Relaxed point defects in NbTe2I5Al (C2/m)

Each is one defect in a periodic cell, named by the atoms that it adds and removes. Nearby atoms may have rearranged, and its site needn't be the most stable one. Unless it was free, the lattice is the bulk crystal's, which may come from another functional.

One interstitial H atom (Al6HI30Nb6Te12, charge +1), loosely relaxed in r2SCAN+rVV10:
55
Lattice="10.9446 -6.3418 -0.4991 10.9446 6.3418 -0.4991 3.7045 0 14.7346" pbc="T T T"
Nb 14.6 1.576 -0.654
Nb 14.597 -1.543 -0.647
Nb 10.99 -4.691 -0.492
Nb 10.989 4.719 -0.484
Nb 7.283 -1.537 -0.316
Nb 7.29 1.57 -0.319
Te 16.802 0.02 0.202
Te 9.51 0.016 0.504
I 12.349 -2.625 1.127
Te 2.338 0.017 1.128
I 12.357 2.656 1.131
I 8.719 -3.671 1.293
Te 21.856 0.021 1.345
I 8.72 3.7 1.296
I 5.088 -2.662 1.464
I 5.09 2.691 1.462
Te 14.635 0.021 1.742
Te 7.363 0.019 2.078
I 13.904 -2.132 5.031
I 17.522 0.012 5.03
I 13.887 2.114 5.061
I 10.272 -4.224 5.193
I 10.289 4.219 5.165
I 6.604 -2.126 5.372
I 10.224 0.012 5.38
Al 22.283 -0.003 5.412
I 6.591 2.114 5.396
I 2.958 0.013 5.723
Al 14.97 -0.01 5.747
Al 7.671 -0.007 6.094
Al 17.934 0.009 7.659
Al 10.634 0.02 8.008
I 22.661 -0.007 8.038
Al 3.333 0.014 8.346
I 19.016 -2.107 8.363
I 15.381 -0.007 8.373
I 19 2.131 8.374
I 15.334 -4.207 8.591
I 15.368 4.248 8.577
I 11.717 -2.099 8.708
I 8.083 -0.005 8.721
I 11.698 2.145 8.721
Te 18.246 0.011 11.694
Te 10.939 0.016 12.023
Te 3.5 0.007 12.24
I 20.528 -2.643 12.313
I 20.54 2.661 12.312
I 16.889 -3.715 12.498
I 16.88 3.742 12.495
I 13.234 -2.649 12.659
I 13.243 2.679 12.657
Te 23.429 0.01 13.036
Te 16.088 0.015 13.249
Te 8.781 0.019 13.58
H 4.457 0.015 14.305

One interstitial H atom (Al6HI30Nb6Te12, charge -1), loosely relaxed in r2SCAN+rVV10:
55
Lattice="10.9446 -6.3418 -0.4991 10.9446 6.3418 -0.4991 3.7045 0 14.7346" pbc="T T T"
Te 16.79 0.012 0.116
Te 9.495 0.008 0.454
Te 2.197 0.001 0.792
I 12.352 -2.654 1.074
I 12.355 2.669 1.079
I 8.699 -3.68 1.252
I 8.704 3.675 1.262
I 5.059 -2.668 1.409
Te 21.943 0.003 1.368
I 5.06 2.665 1.416
Te 14.634 0.008 1.677
Te 7.34 0.005 2.021
I 17.56 -0.001 4.766
I 13.955 -2.122 4.98
I 13.94 2.094 4.984
I 10.319 -4.133 5.093
I 10.338 4.123 5.091
I 10.214 0.001 5.339
I 6.588 -2.126 5.361
I 6.577 2.106 5.368
I 2.759 0.008 5.727
Al 15.074 -0.011 5.694
Al 21.547 -0.004 5.738
Al 7.655 -0.009 6.066
H 20.05 -0.016 6.485
Al 18.532 -0.006 7.281
Al 10.668 0.008 7.962
Al 3.264 0.013 8.215
I 15.694 0.003 8.187
I 22.648 -0.003 8.161
I 18.986 -2.21 8.411
I 18.994 2.202 8.399
I 15.301 -4.232 8.534
I 15.321 4.261 8.515
I 11.771 -2.096 8.65
I 8.11 -0.01 8.692
I 11.765 2.111 8.663
Te 18.216 -0.003 11.633
Te 10.921 0.001 11.983
I 20.497 -2.672 12.251
Te 3.615 0.004 12.32
I 20.507 2.666 12.264
I 16.853 -3.674 12.42
I 16.849 3.688 12.425
I 13.204 -2.663 12.594
I 13.21 2.662 12.593
Te 23.356 0.003 12.893
Te 16.063 -0.005 13.199
Te 8.764 0.002 13.545
Nb 18.282 -1.555 14.03
Nb 18.275 1.559 14.023
Nb 14.633 -4.783 14.208
Nb 14.625 4.788 14.211
Nb 10.982 -1.555 14.372
Nb 10.983 1.563 14.368

One interstitial H atom (Al6HI30Nb6Te12, atomic moments summing to 0.8 μB), loosely relaxed in r2SCAN+rVV10:
55
Lattice="10.9446 -6.3418 -0.4991 10.9446 6.3418 -0.4991 3.7045 0 14.7346" pbc="T T T"
Nb 14.572 -1.547 -0.652
Nb 14.575 1.543 -0.653
Nb 10.981 -4.727 -0.415
Nb 10.974 4.718 -0.412
Te 16.801 -0.003 0.178
Te 9.429 -0.004 0.492
Te 2.288 0 0.648
I 12.341 -2.627 1.138
I 12.344 2.621 1.144
I 8.677 -3.591 1.292
I 8.672 3.582 1.29
I 5.015 -2.661 1.423
I 5.014 2.654 1.422
Te 21.763 -0.004 1.467
Te 14.649 -0.001 1.742
H 20.063 -0.01 1.828
Te 7.253 0.001 2.026
I 13.905 -2.143 5.023
I 17.517 -0.001 5.018
I 13.887 2.102 5.048
I 10.207 -4.228 5.215
I 10.224 4.196 5.211
I 6.599 -2.126 5.379
I 10.215 0.011 5.37
Al 22.243 -0.012 5.373
I 6.579 2.099 5.39
I 2.901 -0.001 5.654
Al 14.967 -0.02 5.74
Al 7.669 -0.011 6.103
Al 17.935 0 7.65
Al 10.648 0.012 8.005
I 22.667 -0.003 8.01
Al 3.323 0.002 8.289
I 19.005 -2.117 8.368
I 15.384 -0.017 8.369
I 18.996 2.119 8.374
I 15.341 -4.236 8.542
I 15.349 4.241 8.534
I 11.733 -2.113 8.674
I 8.101 -0.006 8.732
I 11.712 2.139 8.7
Te 18.184 -0.004 11.696
Te 10.983 -0.009 12.011
I 20.496 -2.635 12.289
I 20.495 2.631 12.292
Te 3.625 -0.007 12.446
I 16.828 -3.61 12.458
I 16.827 3.61 12.464
I 13.205 -2.679 12.674
I 13.211 2.675 12.675
Te 23.418 -0.003 13.099
Te 16.043 -0.003 13.281
Te 8.672 -0.003 13.44
Nb 10.913 -1.545 14.381
Nb 10.917 1.538 14.376
